Relaxed crystal structures

SrMgIr2O6 (P-31m), relaxed in r2SCAN:
{"group": "P-31m", "cell": {"a": 5.146, "c": 5.994}, "sites": [["Sr", "1a", 0, 0, 0], ["Mg", "1b", 0, 0, 0.5], ["Ir", "2d", "1/3", "2/3", 0.5], ["O", "6k", 0.3356, 0, 0.3182]]}

Sr3Mg3Pt5TiO18 (P312), relaxed in r2SCAN:
{"group": "P312", "cell": {"a": 5.187, "c": 17.875}, "sites": [["Sr", "2g", 0, 0, 0.1662], ["Sr", "1b", 0, 0, 0.5], ["Mg", "1a", 0, 0, 0], ["Mg", "2g", 0, 0, 0.3331], ["Pt", "1c", "1/3", "2/3", 0], ["Ti", "1e", "2/3", "1/3", 0], ["Pt", "2h", "1/3", "2/3", 0.3331], ["Pt", "2i", "2/3", "1/3", 0.3331], ["O", "6l", 0.6657, 0.0087, 0.0593], ["O", "6l", 0.3372, 0, 0.273], ["O", "6l", 0.6629, 0, 0.3933]]}

Sr3Mg3Pt5TiO18 (C2), relaxed in r2SCAN:
{"group": "C2", "cell": {"a": 5.303, "b": 9.042, "c": 17.478, "beta": 90.41}, "sites": [["Sr", "4c", 0.3305, 0, 0.1673], ["Sr", "2b", 0, 0.0008, 0.5], ["Mg", "2a", 0, 0.0106, 0], ["Mg", "4c", 0.6652, 0.0008, 0.3337], ["Pt", "2a", 0, 0.3398, 0], ["Ti", "2a", 0, 0.6805, 0], ["Pt", "4c", 0.6652, 0.3327, 0.3337], ["Pt", "4c", 0.6653, 0.6689, 0.3337], ["O", "4c", 0.6497, 0.012, 0.0596], ["O", "4c", 0.1847, 0.1743, 0.0597], ["O", "4c", 0.1697, 0.8373, 0.0592], ["O", "4c", 0.3247, 0.0008, 0.3935], ["O", "4c", 0.8389, 0.1686, 0.3936], ["O", "4c", 0.8389, 0.833, 0.3936], ["O", "4c", 0.0057, 0.0008, 0.2738], ["O", "4c", 0.4917, 0.1687, 0.2737], ["O", "4c", 0.4916, 0.8329, 0.2737]]}

Sr2MgNiMn4O12 (C2/m), relaxed in r2SCAN:
{"group": "C2/m", "cell": {"a": 5.005, "b": 8.608, "c": 11.724, "beta": 89.18}, "sites": [["Sr", "4i", 0.3132, 0, 0.2507], ["Mg", "2a", 0, 0, 0], ["Ni", "2c", 0, 0, 0.5], ["Mn", "4g", 0, 0.3317, 0], ["Mn", "4h", 0, 0.332, 0.5], ["O", "4i", 0.6396, 0, 0.087], ["O", "8j", 0.1764, 0.1752, 0.0871], ["O", "4i", 0.6449, 0, 0.4125], ["O", "8j", 0.1814, 0.1753, 0.4133]]}

Sr3Mg3Mn2Pt4O18 (C2/m), relaxed in r2SCAN:
{"group": "C2/m", "cell": {"a": 5.235, "b": 8.921, "c": 17.536, "beta": 90.79}, "sites": [["Sr", "4i", 0.3251, 0, 0.1648], ["Sr", "2c", 0, 0, 0.5], ["Mg", "2a", 0, 0, 0], ["Mg", "4i", 0.6618, 0, 0.3325], ["Mn", "4g", 0, 0.3316, 0], ["Pt", "8j", 0.6617, 0.332, 0.3325], ["O", "4i", 0.6395, 0, 0.0569], ["O", "8j", 0.1842, 0.1743, 0.0559], ["O", "4i", 0.324, 0, 0.3933], ["O", "8j", 0.8365, 0.1678, 0.3935], ["O", "4i", -0.0006, 0, 0.2716], ["O", "8j", 0.4871, 0.1678, 0.2715]]}

Sr5Mg4NiMn6Pt4O30 (C2/m), relaxed in r2SCAN:
{"group": "C2/m", "cell": {"a": 5.136, "b": 8.786, "c": 29.361, "beta": 88.09}, "sites": [["Sr", "4i", 0.2812, 0, 0.0986], ["Sr", "4i", 0.884, 0, 0.297], ["Sr", "2d", 0, 0.5, 0.5], ["Ni", "2a", 0, 0, 0], ["Mg", "4i", 0.5833, 0, 0.1978], ["Mg", "4i", 0.1919, 0, 0.3985], ["Mn", "4g", 0, 0.3318, 0], ["Mn", "8j", 0.5833, 0.3316, 0.1978], ["Pt", "8j", 0.192, 0.3321, 0.3985], ["O", "4i", 0.6319, 0, 0.0345], ["O", "8j", 0.1733, 0.1758, 0.0341], ["O", "4i", 0.2164, 0, 0.232], ["O", "8j", 0.7574, 0.1749, 0.2318], ["O", "4i", 0.95, 0, 0.1636], ["O", "8j", 0.4092, 0.1749, 0.1638], ["O", "4i", 0.8454, 0, 0.4358], ["O", "8j", 0.3556, 0.1678, 0.4359], ["O", "4i", 0.5383, 0, 0.3612], ["O", "8j", 0.0283, 0.1678, 0.361]]}
